Relaxed surfaces of Zn2Ga2O5 (Cmcm)

Miller indices refer to the conventional cell with roughly a = 3.2 Å, b = 19.3 Å, c = 13.6 Å. A slab's termination, or an adsorbate's site, needn't be the most stable one. Unless it was free, the lattice is the bulk crystal's, which may come from another functional.

A (021) slab (16 Ga, 40 O and 16 Zn atoms), relaxed in r2SCAN with the first 38 atoms held:
72
Lattice="3.1422 0 0 1.5711 16.833 0 0 0 31.3318" pbc="T T F"
O 1.571 5.779 11.736
O 3.142 10.891 11.671
Zn 3.142 4.444 12.153
O 3.142 1.198 12.527
Ga 1.571 15.195 12.74
O 1.571 13.361 12.864
Zn 1.571 7.219 13.072
O 3.142 8.327 13.11
O 1.571 3.601 13.27
Ga 3.142 10.097 13.357
Ga 1.571 1.746 13.45
O 3.142 15.75 13.543
O 1.571 10.782 14.184
Ga 1.571 12.628 14.549
O 1.571 6.376 14.896
Zn 1.571 4.375 15.076
O 1.571 1.382 15.2
O 3.142 13.196 15.342
Zn 3.142 15.241 15.532
Zn 3.142 7.013 15.8
O 3.142 9.058 15.99
O 3.142 4.039 16.132
Zn 3.142 1.046 16.256
O 1.571 15.878 16.436
Ga 1.571 9.626 16.783
O 1.571 11.472 17.148
O 3.142 6.504 17.789
Ga 3.142 3.675 17.881
Ga 3.142 12.157 17.974
O 3.142 1.819 18.062
O 3.142 13.927 18.221
Zn 1.571 15.035 18.259
O 1.571 8.893 18.468
Ga 1.571 7.059 18.591
O 1.571 4.223 18.805
Zn 1.571 0.977 19.179
O 1.571 16.475 19.596
O 3.142 11.363 19.661
O 3.142 1.015 7.029
Zn 1.571 1.778 7.675
Zn 1.571 16.114 7.677
O 1.571 3.727 8.014
O 3.142 15.238 8.22
Ga 3.142 4.125 8.883
O 3.142 5.979 9.231
O 1.571 1.019 9.804
Ga 3.142 14.792 9.984
Ga 1.571 6.571 10.059
O 1.571 8.384 10.129
O 3.142 13.025 10.223
O 3.142 3.349 10.535
Ga 3.142 1.48 10.634
Zn 3.142 9.297 10.665
O 1.571 15.484 10.868
Zn 1.571 12.313 11.156
Zn 1.571 9.941 20.176
O 1.571 6.77 20.464
Ga 1.571 3.94 20.698
Zn 3.142 12.957 20.667
O 1.571 2.072 20.796
O 3.142 9.229 21.109
O 1.571 13.87 21.203
Ga 3.142 7.462 21.348
Ga 1.571 15.683 21.273
O 3.142 4.402 21.527
O 3.142 16.274 22.101
Ga 1.571 1.296 22.449
O 3.142 7.016 23.112
O 3.142 1.694 23.318
Zn 3.142 3.643 23.656
Zn 1.571 6.14 23.655
O 1.571 4.406 24.303
